Relaxed point defects in CoPt5 (P4/mmm)

Each is one defect in a periodic cell, named by the atoms that it adds and removes. Nearby atoms may have rearranged, and its site needn't be the most stable one. Unless it was free, the lattice is the bulk crystal's, which may come from another functional.

One Co vacancy (Co11Pt60, net moment 42.1 μB), relaxed in r2SCAN:
71
Lattice="5.4743 -8.2114 0 5.4743 8.2114 0 2.7371 -5.4743 11.7527" pbc="T T T"
Co 5.473 -5.415 0.001
Co 5.472 -2.763 0
Co 2.73 -2.74 0.002
Co 8.219 -2.74 0
Co 5.474 0 0
Co 8.158 0.002 0.003
Co 2.73 2.74 0
Co 5.476 2.763 0
Co 5.476 5.415 -0.001
Pt 6.821 -6.865 1.713
Pt 1.348 -1.351 1.715
Pt 9.598 -1.35 1.716
Pt 9.599 1.348 1.717
Pt 4.102 -4.11 1.794
Pt 6.844 -4.11 1.791
Pt 4.101 -1.372 1.784
Pt 6.845 -1.372 1.784
Pt 4.102 1.369 1.783
Pt 6.845 1.369 1.787
Pt 4.103 4.107 1.792
Pt 6.845 4.107 1.794
Pt 5.473 -8.212 3.785
Pt 5.471 -5.486 3.841
Pt 8.208 -5.483 3.844
Pt 8.214 -2.732 3.843
Pt 10.95 -2.727 3.837
Pt 2.726 -0.001 3.831
Pt 8.221 -0.002 3.846
Pt 2.734 -2.731 3.858
Pt 5.473 -2.739 3.855
Pt 5.474 -0.001 3.852
Pt 5.477 2.738 3.859
Pt 8.214 2.731 3.852
Pt 6.837 -9.575 5.866
Pt 4.106 -6.843 5.876
Pt 6.838 -6.846 5.863
Pt 4.101 -4.109 5.887
Pt 6.844 -4.106 5.872
Pt 9.58 -4.107 5.872
Pt 4.106 -1.367 5.881
Pt 6.842 -1.368 5.88
Pt 9.585 -1.365 5.866
Pt 4.106 1.369 5.876
Pt 6.848 1.372 5.89
Pt 6.848 4.1 5.887
Pt 5.471 -8.205 7.901
Pt 8.209 -8.213 7.893
Pt 5.464 -5.473 7.907
Pt 8.212 -5.474 7.901
Pt 10.96 -5.473 7.922
Pt 2.736 -2.748 7.916
Pt 5.472 -2.742 7.909
Pt 8.212 -2.735 7.898
Pt 10.952 -2.743 7.894
Pt 5.478 0.008 7.908
Pt 8.215 0.012 7.911
Pt 8.212 2.738 7.968
Pt 6.84 -9.581 9.959
Pt 9.582 -9.581 9.961
Pt 4.087 -6.822 10.036
Pt 6.841 -6.843 9.965
Pt 9.583 -6.843 9.97
Pt 4.087 -4.124 10.036
Pt 6.841 -4.103 9.969
Pt 9.584 -4.103 9.968
Pt 12.338 -4.123 10.038
Pt 6.841 -1.365 9.962
Pt 9.584 -1.365 9.958
Pt 6.864 1.39 10.04
Co 5.528 -5.476 11.75
Co 10.956 -2.734 11.751

One Pt vacancy (Co12Pt59, net moment 43.8 μB), relaxed in r2SCAN:
71
Lattice="5.4743 -8.2114 0 5.4743 8.2114 0 2.7371 -5.4743 11.7527" pbc="T T T"
Co 5.472 -8.206 0.006
Co 5.483 -5.497 0.004
Co 8.223 -2.723 0.002
Co 2.737 0 0
Co 8.211 0 0
Co 2.728 2.732 0.004
Co 5.462 5.475 0.002
Pt 6.844 -6.846 1.807
Pt 4.102 -4.105 1.771
Pt 6.841 -4.111 1.791
Pt 1.369 -1.365 1.795
Pt 4.11 -1.372 1.784
Pt 6.843 -1.374 1.793
Pt 9.576 -1.371 1.784
Pt 4.102 1.366 1.798
Pt 6.841 1.365 1.799
Pt 9.583 1.367 1.803
Pt 4.11 4.106 1.777
Pt 6.844 4.109 1.787
Pt 5.503 -8.187 3.899
Pt 5.503 -5.501 3.897
Pt 8.184 -5.501 3.896
Pt 5.476 -2.754 3.864
Pt 8.21 -2.753 3.865
Pt 2.736 -2.723 3.864
Pt 10.951 -2.723 3.865
Pt 2.709 0.025 3.901
Pt 5.458 -0.002 3.866
Pt 8.228 -0.003 3.867
Pt 5.458 2.738 3.862
Pt 8.228 2.738 3.862
Pt 6.843 -9.5 5.878
Pt 4.187 -6.842 5.876
Pt 9.498 -6.843 5.876
Pt 6.842 -4.185 5.875
Pt 4.112 -4.113 5.875
Pt 9.572 -4.113 5.874
Pt 4.1 -1.362 5.878
Pt 6.843 -1.361 5.879
Pt 9.588 -1.361 5.879
Pt 6.843 1.369 5.876
Pt 6.842 4.098 5.874
Pt 5.502 -8.185 7.857
Pt 8.183 -8.185 7.855
Pt 5.502 -5.499 7.852
Pt 8.182 -5.499 7.854
Pt 10.932 -5.472 7.885
Pt 5.475 -2.752 7.889
Pt 8.209 -2.751 7.888
Pt 2.735 -2.72 7.889
Pt 10.95 -2.721 7.888
Pt 5.457 -0.001 7.891
Pt 8.228 -0.001 7.891
Pt 8.228 2.74 7.887
Pt 6.841 -6.839 9.946
Pt 9.577 -6.841 9.949
Pt 6.845 -9.575 9.961
Pt 9.584 -9.58 9.982
Pt 4.109 -6.841 9.955
Pt 4.102 -4.102 9.969
Pt 6.842 -4.109 9.958
Pt 9.584 -4.103 9.969
Pt 12.317 -4.1 9.96
Pt 6.842 -1.372 9.965
Pt 9.576 -1.368 9.976
Pt 6.844 1.372 9.954
Co 5.484 -8.206 11.749
Co 8.202 -8.189 11.749
Co 8.214 -5.48 11.747
Co 10.937 -2.752 11.751
Co 8.223 -2.738 11.751
